Relaxed crystal structures

Rb2NaOsO6 (Cc), relaxed in r2SCAN:
{"group": "Cc", "cell": {"a": 10.453, "b": 6.019, "c": 11.947, "beta": 124.89}, "sites": [["Os", "4a", 0, 0.0232, 0.253], ["Na", "4a", 0.0001, 0.4839, 0.993], ["Rb", "4a", 0.7504, 0.5062, 0.1211], ["Rb", "4a", 0.2506, 0.5106, 0.3715], ["O", "4a", 0.789, 0.0031, 0.1393], ["O", "4a", 0.2113, 0.0118, 0.3503], ["O", "4a", 0.0022, 0.7699, 0.1336], ["O", "4a", 0.0021, 0.7741, 0.3407], ["O", "4a", -0.0015, 0.2295, 0.3583], ["O", "4a", -0.002, 0.1945, 0.1269]]}
